Relaxed point defects in BiSr3Br3 (I4132)

Each is one defect in a periodic cell, named by the atoms that it adds and removes. Nearby atoms may have rearranged, and its site needn't be the most stable one. Unless it was free, the lattice is the bulk crystal's, which may come from another functional.

Sr in place of one Br atom (Bi8Br23Sr25, charge -3), loosely relaxed in r2SCAN+rVV10:
56
Lattice="0 0 -12.8761 0 12.8761 0 12.8761 0 0" pbc="T T T"
Sr 1.676 4.822 -11.483
Sr 8.04 4.797 -11.255
Bi 11.278 4.799 -11.277
Br 1.588 8.061 -11.271
Sr 1.601 11.236 -11.282
Bi 1.61 1.567 -11.212
Sr 4.846 1.582 -11.218
Br 8.047 1.589 -11.244
Sr 11.254 1.562 -11.248
Br 8.041 8.009 -11.176
Sr 11.25 8.037 -11.248
Br 4.832 11.241 -11.195
Br 11.25 11.245 -11.203
Br 4.896 4.751 -11.11
Br 1.6 4.83 -8.058
Br 8.017 4.812 -8.079
Sr 1.639 8.007 -8.148
Br 11.269 1.536 -8.033
Sr 1.626 1.635 -8.011
Br 4.857 1.562 -8.028
Sr 11.246 4.746 -8.05
Sr 8.026 7.989 -8.001
Bi 11.272 7.991 -7.974
Sr 4.845 11.243 -8.004
Br 8.05 11.219 -7.993
Sr 11.251 11.226 -8.011
Bi 1.613 11.259 -8.033
Br 4.825 8.032 -7.941
Br 11.096 4.557 -4.967
Br 4.923 4.691 -5.018
Br 1.607 8.29 -4.994
Sr 8.021 4.73 -4.859
Br 8.057 1.522 -4.792
Sr 4.874 1.594 -4.821
Br 1.644 1.679 -4.828
Bi 8.045 7.986 -4.769
Bi 4.833 11.216 -4.773
Sr 8.081 11.223 -4.758
Br 11.281 11.186 -4.812
Sr 1.587 11.41 -4.784
Sr 4.838 7.948 -4.674
Sr 11.262 7.88 -4.692
Sr 1.627 5.902 -3.085
Sr 11.276 4.799 -1.674
Bi 4.826 1.621 -1.573
Sr 8.069 1.602 -1.588
Sr 1.539 1.743 -1.581
Bi 8.058 4.838 -1.62
Br 1.631 11.278 -1.612
Br 8.078 11.291 -1.587
Br 11.2 1.444 -1.522
Sr 4.852 4.894 -1.533
Sr 8.04 8.08 -1.511
Br 11.111 8.264 -1.462
Sr 4.85 11.269 -1.528
Br 4.935 8.158 -1.396

Sr in place of one Br atom (Bi8Br23Sr25, charge +2, atomic moments summing to 0.2 μB), loosely relaxed in r2SCAN+rVV10:
56
Lattice="0 0 -12.8761 0 12.8761 0 12.8761 0 0" pbc="T T T"
Bi 1.594 1.639 -11.255
Sr 1.608 11.24 -11.256
Sr 4.856 1.622 -11.217
Br 8.027 1.648 -11.248
Sr 11.203 1.558 -11.214
Br 4.83 4.836 -11.171
Sr 8.033 4.831 -11.176
Bi 11.307 4.827 -11.192
Sr 1.663 4.865 -11.181
Br 1.621 8.031 -11.232
Br 8.091 8.014 -11.205
Sr 11.277 8.085 -11.231
Br 4.791 11.315 -11.234
Br 11.302 11.259 -11.183
Sr 1.605 1.546 -8.056
Sr 1.67 8.057 -8.098
Sr 4.883 11.263 -8.056
Br 4.778 1.607 -8.018
Br 11.307 1.6 -8.002
Br 8.028 4.826 -7.971
Sr 11.161 4.769 -8.001
Br 4.837 8.045 -7.953
Sr 8.042 8.046 -8.032
Bi 11.313 8.007 -7.957
Bi 1.617 11.236 -7.982
Br 8.058 11.232 -7.963
Sr 11.231 11.276 -7.998
Br 1.579 4.771 -7.757
Sr 4.93 1.605 -4.85
Br 1.639 1.726 -4.859
Br 8.064 1.628 -4.772
Sr 8.061 4.796 -4.803
Br 1.661 7.868 -4.788
Bi 8.075 8.026 -4.773
Sr 4.893 8.103 -4.78
Sr 1.579 11.273 -4.754
Bi 4.805 11.292 -4.789
Sr 8.076 11.297 -4.779
Br 11.286 11.292 -4.779
Br 4.681 4.888 -4.745
Br 11.411 4.858 -4.741
Sr 11.254 8.157 -4.719
Sr 1.609 4.79 -4.64
Sr 1.506 1.51 -1.58
Sr 8.032 1.575 -1.556
Bi 4.753 1.671 -1.614
Bi 8.047 4.835 -1.572
Br 11.274 7.984 -1.556
Br 4.843 8.064 -1.605
Br 1.601 11.238 -1.587
Br 7.994 11.281 -1.593
Br 11.216 1.608 -1.542
Sr 11.276 4.792 -1.513
Sr 8.061 8.102 -1.506
Sr 4.813 11.267 -1.528
Sr 4.832 4.905 -1.438

Sr in place of one Bi atom (Bi7Br24Sr25, charge +1, atomic moments summing to 0.5 μB), relaxed in r2SCAN+rVV10:
56
Lattice="0 0 -12.8761 0 12.8761 0 12.8761 0 0" pbc="T T T"
Sr 10.611 0.943 -11.912
Sr 1.486 11.23 -11.501
Br 7.69 1.486 -11.432
Br 11.207 10.852 -11.392
Bi 11.563 4.266 -11.329
Br 5.008 4.834 -11.282
Sr 11.344 7.699 -11.34
Br 8.203 7.759 -11.3
Br 1.624 8.127 -11.28
Br 4.648 11.3 -11.29
Sr 8.177 4.593 -11.237
Sr 1.927 5.022 -11.127
Sr 4.549 1.637 -11.037
Sr 0.42 1.673 -9.837
Br 10.472 1.244 -8.776
Sr 11.183 11.222 -8.152
Bi 1.62 11.954 -8.223
Br 8.265 4.786 -8.08
Sr 8.052 7.959 -8.125
Bi 11.345 7.966 -8.118
Br 4.842 8.262 -8.102
Sr 1.67 8.546 -8.092
Br 8.026 11.102 -8.068
Sr 4.916 11.413 -8.101
Sr 11.517 4.676 -7.978
Br 1.986 5.549 -8.013
Br 5.359 1.661 -7.922
Sr 2.536 2.715 -7.243
Br 11.245 11.215 -4.975
Br 4.805 4.7 -4.905
Sr 8.097 4.738 -4.915
Sr 4.777 7.989 -4.906
Bi 8.04 7.978 -4.86
Br 1.593 8.353 -4.945
Bi 4.784 11.238 -4.86
Sr 8.064 11.221 -4.88
Sr 1.529 11.535 -4.888
Br 8.04 1.541 -4.819
Br 11.309 4.828 -4.85
Sr 11.315 8.025 -4.848
Sr 4.934 1.544 -4.621
Br 1.699 1.759 -4.479
Br 11.116 1.495 -1.996
Sr 7.846 1.545 -1.719
Sr 11.337 4.692 -1.721
Br 4.867 7.998 -1.689
Br 1.572 11.293 -1.712
Sr 4.831 4.825 -1.599
Bi 8.094 4.751 -1.63
Br 11.279 7.863 -1.628
Sr 8.073 8.011 -1.607
Sr 4.772 11.182 -1.592
Br 8.007 11.248 -1.641
Bi 4.628 1.571 -1.417
Br 1.675 4.816 -1.438
Sr 1.387 1.621 -1.277

Sr in place of one Bi atom (Bi7Br24Sr25, charge +3), relaxed in r2SCAN+rVV10:
56
Lattice="0 0 -12.8761 0 12.8761 0 12.8761 0 0" pbc="T T T"
Sr 1.993 3.141 -12.331
Sr 11.491 8.098 -11.351
Sr 1.648 11.584 -11.425
Sr 11.353 1.46 -11.267
Br 4.699 4.587 -11.339
Br 8.298 7.882 -11.282
Br 11.342 11.272 -11.321
Br 8.258 1.622 -11.236
Bi 12.15 4.713 -11.199
Sr 8.58 4.806 -11.203
Br 1.723 8.5 -11.173
Br 4.814 11.238 -11.23
Sr 5.227 1.395 -11.05
Sr 2.384 5.902 -9.969
Br 11.271 1.657 -8.159
Sr 1.569 1.858 -8.169
Br 4.519 7.834 -8.153
Bi 1.508 11.562 -8.196
Br 8.215 4.755 -8.111
Sr 7.974 7.962 -8.107
Bi 11.231 8.04 -8.1
Sr 4.77 11.227 -8.061
Br 7.929 11.162 -8.063
Sr 11.104 11.334 -8.093
Br 4.755 1.601 -8.021
Sr 11.392 4.82 -7.884
Sr 1.477 8.447 -7.75
Br 1.63 4.916 -7.284
Br 1.547 1.563 -5.107
Bi 7.93 7.949 -4.857
Sr 1.462 11.251 -4.94
Br 11.17 11.263 -4.896
Sr 4.72 1.556 -4.79
Br 4.892 4.698 -4.811
Sr 8.067 4.7 -4.835
Br 11.211 4.831 -4.786
Sr 4.685 7.897 -4.828
Sr 11.179 8.049 -4.783
Bi 4.69 11.182 -4.834
Sr 7.964 11.203 -4.84
Br 7.856 1.516 -4.702
Br 1.477 8.14 -4.709
Sr 1.19 1.137 -2.219
Br 1.519 4.328 -2.195
Sr 4.838 4.788 -1.714
Sr 11.366 4.795 -1.661
Br 1.447 11.034 -1.686
Sr 7.889 1.465 -1.578
Br 4.778 7.909 -1.624
Br 11.192 7.941 -1.605
Sr 8.001 7.996 -1.582
Sr 4.678 11.067 -1.593
Br 7.845 11.195 -1.623
Br 11.116 1.555 -1.522
Bi 8.08 4.702 -1.502
Bi 4.422 1.499 -1.356

Sr in place of one Bi atom (Bi7Br24Sr25, charge -1), relaxed in r2SCAN+rVV10:
56
Lattice="0 0 -12.8761 0 12.8761 0 12.8761 0 0" pbc="T T T"
Sr 10.647 0.531 -12.305
Br 10.921 10.506 -11.555
Sr 1.294 11.265 -11.56
Br 7.745 1.412 -11.389
Br 4.633 11.205 -11.36
Bi 11.418 4.165 -11.309
Br 4.968 4.855 -11.26
Sr 11.338 7.523 -11.317
Br 1.594 8.019 -11.279
Sr 8.127 4.492 -11.189
Br 8.146 7.679 -11.246
Sr 4.429 1.566 -11.099
Sr 1.842 4.774 -10.982
Sr 0.147 1.583 -9.846
Sr 11.208 11.344 -8.288
Bi 1.667 11.88 -8.261
Sr 4.922 11.387 -8.162
Sr 8.087 7.992 -8.105
Bi 11.349 8.02 -8.11
Br 4.878 8.227 -8.097
Sr 1.682 8.513 -8.149
Br 8.066 11.162 -8.108
Br 5.481 1.579 -7.996
Sr 11.499 4.69 -7.973
Br 8.224 4.838 -8.023
Br 10.882 1.573 -7.68
Br 1.91 5.523 -7.746
Sr 2.619 2.609 -7.495
Br 1.625 8.39 -4.957
Br 11.273 11.242 -5.013
Sr 1.559 11.578 -4.965
Sr 8.116 4.811 -4.859
Sr 4.804 8.055 -4.894
Bi 4.835 11.3 -4.899
Sr 8.108 11.321 -4.909
Br 8.011 1.629 -4.811
Br 4.873 4.821 -4.827
Br 11.312 4.913 -4.826
Bi 8.075 8.067 -4.826
Sr 11.353 8.088 -4.845
Sr 4.898 1.625 -4.682
Br 1.7 1.785 -4.58
Br 11.147 1.628 -2.271
Br 1.604 11.215 -1.811
Sr 7.86 1.632 -1.698
Sr 11.338 4.689 -1.68
Br 4.901 8.063 -1.687
Br 8.052 11.314 -1.653
Bi 8.079 4.826 -1.588
Br 11.316 7.85 -1.632
Sr 8.113 8.068 -1.552
Sr 4.762 11.251 -1.625
Bi 4.667 1.623 -1.49
Sr 4.803 4.873 -1.545
Br 1.651 4.863 -1.426
Sr 1.396 1.616 -1.26

Sr in place of one Bi atom (Bi7Br24Sr25, charge -3), relaxed in r2SCAN+rVV10:
56
Lattice="0 0 -12.8761 0 12.8761 0 12.8761 0 0" pbc="T T T"
Sr 1.524 11.174 -11.481
Br 1.703 8.064 -11.361
Br 11.104 11.065 -11.382
Sr 11.152 1.388 -11.333
Sr 1.609 1.64 -11.294
Bi 11.464 4.643 -11.271
Br 8.155 7.942 -11.271
Sr 11.372 7.917 -11.336
Br 4.921 11.179 -11.268
Br 8.048 1.52 -11.179
Sr 8.19 4.73 -11.207
Sr 1.837 4.967 -11.181
Br 5.037 4.977 -11.159
Sr 4.944 1.675 -11.045
Sr 11.261 11.337 -8.207
Bi 1.607 11.448 -8.226
Sr 8.057 8.047 -8.101
Bi 11.304 8.048 -8.094
Sr 1.672 8.183 -8.148
Sr 4.832 11.425 -8.118
Br 11.176 1.612 -7.965
Sr 1.696 1.825 -7.952
Br 8.152 4.835 -8.021
Sr 11.432 4.76 -8.042
Br 4.861 8.15 -8.05
Br 8.046 11.255 -8.038
Br 1.729 5.033 -7.886
Br 4.994 1.723 -7.843
Sr 1.542 11.366 -4.963
Br 1.607 8.148 -4.93
Br 11.228 11.267 -4.933
Br 1.516 1.702 -4.843
Sr 8.044 4.78 -4.823
Br 11.253 4.845 -4.832
Bi 8.046 8.047 -4.834
Sr 4.778 8.058 -4.838
Sr 11.312 8.054 -4.846
Bi 4.785 11.306 -4.827
Sr 8.033 11.313 -4.831
Br 7.941 1.608 -4.725
Sr 4.723 1.672 -4.696
Br 4.833 4.861 -4.729
Br 11.062 1.499 -1.761
Br 1.489 11.104 -1.813
Sr 1.385 1.519 -1.745
Br 1.611 4.909 -1.687
Sr 11.335 4.673 -1.621
Bi 8.049 4.786 -1.573
Br 11.261 7.948 -1.65
Br 4.842 8.045 -1.628
Sr 8.05 8.036 -1.568
Br 7.943 11.232 -1.618
Sr 7.908 1.543 -1.513
Sr 4.763 4.835 -1.457
Sr 4.662 11.257 -1.54
Bi 4.634 1.61 -1.424

Sr in place of one Bi atom (Bi7Br24Sr25, charge +2, atomic moments summing to 0.3 μB), loosely relaxed in r2SCAN+rVV10:
56
Lattice="0 0 -12.8761 0 12.8761 0 12.8761 0 0" pbc="T T T"
Sr 1.857 3.066 -12.254
Sr 11.326 1.45 -11.363
Sr 11.522 8.039 -11.382
Sr 1.645 11.581 -11.428
Bi 12.043 4.715 -11.257
Br 5.305 4.842 -11.334
Sr 8.525 4.816 -11.278
Br 8.308 7.916 -11.344
Br 11.338 11.237 -11.336
Br 8.205 1.632 -11.232
Br 4.821 11.373 -11.157
Br 1.788 8.346 -11.103
Sr 5.124 1.64 -10.888
Sr 2.817 5.696 -9.892
Br 11.321 1.676 -8.211
Sr 1.658 1.936 -8.199
Br 8.181 4.784 -8.155
Sr 7.938 7.988 -8.151
Bi 1.511 11.57 -8.196
Br 4.555 7.842 -8.11
Bi 11.159 8.086 -8.132
Sr 11.105 11.364 -8.12
Sr 11.361 4.851 -7.987
Br 7.913 11.191 -8.037
Sr 4.759 11.274 -8.012
Sr 1.425 8.4 -7.891
Br 4.854 1.584 -7.827
Br 1.567 5.033 -7.274
Br 1.536 1.536 -5.069
Sr 1.456 11.233 -4.966
Sr 8.032 4.681 -4.902
Br 11.176 4.832 -4.866
Bi 7.893 7.939 -4.893
Br 11.16 11.252 -4.905
Br 4.847 4.688 -4.777
Sr 4.648 7.889 -4.799
Sr 11.147 8.031 -4.841
Br 1.448 8.133 -4.803
Bi 4.683 11.169 -4.763
Sr 7.956 11.195 -4.826
Sr 4.676 1.542 -4.665
Br 7.818 1.493 -4.664
Br 1.505 4.284 -2.183
Sr 1.109 1.068 -2.133
Sr 4.844 4.78 -1.666
Sr 11.36 4.754 -1.712
Br 11.19 7.92 -1.662
Br 1.483 10.941 -1.684
Br 10.993 1.515 -1.64
Bi 8.087 4.688 -1.605
Br 4.778 7.905 -1.6
Sr 8.006 7.974 -1.625
Br 7.852 11.175 -1.612
Sr 7.825 1.455 -1.531
Sr 4.694 11.078 -1.518
Bi 4.378 1.508 -1.246

Br in place of one Bi atom (Bi15Br49Sr48, charge +2), relaxed in r2SCAN+rVV10:
112
Lattice="-12.8761 -12.8761 0 -12.8761 0 -12.8761 0 -12.8761 -12.8761" pbc="T T T"
Br -14.362 -14.409 -24.162
Br -24.143 -24.14 -24.143
Br -20.997 -21.047 -24.123
Br -17.692 -17.716 -24.143
Br -21.049 -24.12 -20.999
Br -24.123 -20.997 -21.048
Bi -11.268 -14.431 -20.975
Br -14.382 -11.264 -21.028
Br -17.689 -20.9 -20.921
Br -20.921 -17.688 -20.901
Sr -17.733 -17.702 -20.949
Bi -14.478 -17.695 -20.934
Br -17.7 -14.49 -20.902
Sr -14.535 -14.472 -20.918
Sr -11.28 -11.232 -20.782
Br -11.267 -17.656 -17.752
Br -17.716 -24.141 -17.693
Br -20.901 -20.92 -17.689
Sr -17.703 -20.948 -17.733
Br -14.491 -20.901 -17.7
Br -24.143 -17.693 -17.716
Sr -20.949 -17.733 -17.703
Bi -17.705 -17.702 -17.704
Sr -14.461 -17.698 -17.681
Bi -20.934 -14.478 -17.696
Sr -17.68 -14.459 -17.699
Br -14.479 -14.489 -17.748
Sr -11.296 -14.482 -17.674
Bi -8.055 -14.474 -17.711
Br -17.752 -11.265 -17.656
Br -11.251 -11.267 -17.715
Sr -8.027 -11.221 -17.713
Br -14.505 -8.04 -17.71
Bi -17.694 -20.933 -14.478
Sr -14.472 -20.917 -14.535
Br -20.901 -17.7 -14.49
Sr -17.699 -17.68 -14.46
Br -14.49 -17.747 -14.479
Br -8.041 -17.709 -14.506
Sr -20.918 -14.534 -14.473
Br -17.749 -14.478 -14.49
Br -11.254 -14.464 -14.498
Sr -8.051 -14.512 -14.452
Br -4.844 -14.488 -14.508
Sr -17.674 -11.295 -14.482
Br -14.498 -11.252 -14.464
Sr -11.3 -11.263 -14.504
Bi -8.053 -11.267 -14.479
Sr -4.818 -11.311 -14.505
Bi -17.709 -8.055 -14.474
Sr -14.451 -8.05 -14.512
Br -11.264 -8.066 -14.466
Sr -8.077 -8.022 -14.481
Br -14.506 -4.843 -14.489
Br -14.409 -24.161 -14.362
Br -11.265 -21.028 -14.381
Br -24.162 -14.36 -14.409
Bi -20.975 -11.267 -14.433
Bi -14.431 -20.975 -11.267
Sr -11.232 -20.783 -11.279
Br -17.655 -17.752 -11.267
Sr -14.481 -17.674 -11.296
Br -11.266 -17.715 -11.25
Br -14.464 -14.498 -11.253
Sr -11.264 -14.503 -11.3
Br -8.066 -14.466 -11.265
Br -21.029 -14.379 -11.265
Br -17.716 -11.25 -11.267
Sr -14.504 -11.3 -11.263
Bi -11.266 -11.264 -11.265
Br -4.815 -11.265 -11.282
Sr -1.748 -11.297 -11.255
Bi -14.477 -8.053 -11.266
Br -8.032 -8.067 -11.279
Sr -11.229 -8.026 -11.269
Sr -14.505 -4.818 -11.311
Br -11.281 -4.814 -11.264
Sr -11.255 -1.748 -11.298
Sr -20.783 -11.278 -11.233
Sr -8.027 -11.268 -11.231
Sr -17.712 -8.027 -11.222
Sr -4.856 -8.05 -11.237
Bi -14.475 -17.71 -8.056
Sr -14.511 -14.451 -8.051
Bi -11.266 -14.478 -8.052
Sr -8.021 -14.481 -8.079
Br -14.465 -11.264 -8.066
Br -11.279 -8.032 -8.067
Br -4.784 -8.041 -8.054
Sr -4.853 -4.831 -8.073
Sr -8 -1.613 -8.058
Sr -11.222 -17.712 -8.027
Br -17.71 -14.505 -8.042
Br -8.067 -11.278 -8.033
Sr -11.268 -11.23 -8.027
Sr -14.481 -8.077 -8.021
Sr -1.614 -8.056 -7.999
Sr -11.238 -4.856 -8.05
Br -8.055 -4.782 -8.043
Sr -8.05 -11.237 -4.857
Sr -4.832 -8.071 -4.852
Br -14.488 -14.506 -4.843
Sr -11.311 -14.505 -4.818
Br -11.265 -11.282 -4.815
Br -8.042 -8.054 -4.784
Sr -8.073 -4.853 -4.833
Bi -4.829 -4.827 -4.829
Sr -1.584 -4.828 -4.801
Sr -4.8 -1.583 -4.83
Sr -11.298 -11.253 -1.748
Sr -8.056 -7.999 -1.614
Sr -4.829 -4.8 -1.584
